Relaxed surfaces of Ga2AsP (R3m)

Miller indices refer to the conventional cell with roughly a = 3.9 Å, c = 19.3 Å. A slab's termination, or an adsorbate's site, needn't be the most stable one. Unless it was free, the lattice is the bulk crystal's, which may come from another functional.

A (11-20) slab (7 As, 14 Ga and 7 P atoms), relaxed in r2SCAN:
28
Lattice="6.8069 0 0 2.269 6.4202 0 0 0 25.7299" pbc="T T F"
As 4.622 5.607 6.651
P 6.849 2.408 6.866
Ga 0.264 0.155 7.354
Ga 4.789 3.325 7.453
Ga 5.589 6.363 8.804
Ga 7.873 3.065 8.906
As 7.868 5.515 8.921
P 3.327 2.307 8.974
P 6.754 2.324 10.903
Ga 4.484 3.074 10.933
As 4.493 5.534 10.856
Ga 9.018 6.381 10.904
P 3.335 2.313 12.865
Ga 7.877 3.071 12.865
As 7.881 5.521 12.865
Ga 5.605 6.369 12.865
P 6.754 2.324 14.827
Ga 4.484 3.074 14.797
Ga 9.018 6.381 14.825
As 4.493 5.534 14.873
P 3.327 2.307 16.756
Ga 7.873 3.065 16.824
As 7.868 5.515 16.808
Ga 5.589 6.363 16.926
Ga 4.789 3.325 18.277
Ga 0.264 0.155 18.376
P 6.849 2.408 18.864
As 4.622 5.607 19.079

A (01-18) slab (7 As, 14 Ga and 7 P atoms), relaxed in r2SCAN with the first 12 atoms held:
28
Lattice="3.93 0 0 0 11.1171 0 0 0 25.809" pbc="T T F"
As 1.965 4.144 10.936
P 1.965 9.705 10.939
Ga 0 11.067 10.901
Ga 0 5.563 10.977
As 0 1.366 12.902
Ga 1.965 2.784 12.943
P 0 6.926 12.905
Ga 1.965 8.289 12.867
Ga 0 5.51 14.832
Ga 0 0.005 14.908
P 1.965 4.148 14.87
As 1.965 9.704 14.867
As 1.965 9.608 6.732
P 1.965 3.958 6.884
Ga 0 10.799 7.418
Ga 0 5.083 7.464
Ga 1.965 2.725 8.91
Ga 1.965 8.423 8.912
P 0 1.38 9.002
As 0 6.977 8.964
P 0 1.437 16.79
Ga 1.965 2.786 16.85
As 0 6.924 16.862
Ga 1.965 8.368 16.946
Ga 0 10.783 18.303
Ga 0 5.099 18.432
P 1.965 9.682 18.92
As 1.965 3.882 19.078

A (11-26) slab (7 As, 14 Ga and 7 P atoms), relaxed in r2SCAN with the first 12 atoms held:
28
Lattice="6.8069 0 0 2.269 7.5275 0 0 0 24.4405" pbc="T T F"
As 4.538 0.645 10.322
P 5.672 4.411 10.324
Ga 3.403 5.056 10.718
Ga 2.269 1.371 10.767
P 2.269 3.385 12
As 3.403 7.146 11.998
Ga 5.672 0.346 12.443
Ga 6.807 4.03 12.394
P 5.672 2.36 13.676
As 6.807 6.12 13.674
Ga 3.403 3.004 14.07
Ga 4.538 6.847 14.119
As 4.872 3.486 6.766
P 5.499 5.793 6.906
Ga 2.693 3.427 7.745
Ga 3.712 6.89 7.818
As 1.173 1.682 8.518
P 2.118 5.459 8.696
Ga 5.603 2.485 8.986
Ga 6.636 6.075 9.021
P 2.201 1.382 15.293
As 3.4 5.07 15.354
Ga 6.712 2.039 15.84
Ga 7.961 5.832 15.936
Ga 3.545 0.259 16.862
Ga 5.161 5.389 17
P 5.796 0.333 17.156
As 7.029 3.98 17.308

A (01-15) slab (6 As, 12 Ga and 6 P atoms), relaxed in r2SCAN with the first 8 atoms held:
24
Lattice="3.93 0 0 1.965 8.5671 0 0 0 28.2562" pbc="T T F"
Ga 1.965 4.059 12.071
As 3.93 2.67 12.357
Ga 3.93 7.147 13.285
P 1.965 5.829 13.635
Ga 3.93 1.806 14.622
As 1.965 0.416 14.908
Ga 1.965 4.893 15.835
P 3.93 3.576 16.185
As 3.93 7.002 6.938
Ga 1.965 8.298 7.359
Ga 1.965 2.998 8.435
P 3.93 1.743 8.527
Ga 3.93 6.368 9.349
As 1.965 4.982 9.764
Ga 3.93 0.801 10.814
P 3.93 8.041 11.031
Ga 3.93 8.062 17.189
As 1.965 6.656 17.512
Ga 3.93 2.731 18.472
P 1.965 1.365 18.633
Ga 1.964 5.728 19.875
As 3.929 4.291 20.312
Ga 3.926 8.512 20.501
P 1.962 7.601 21.347
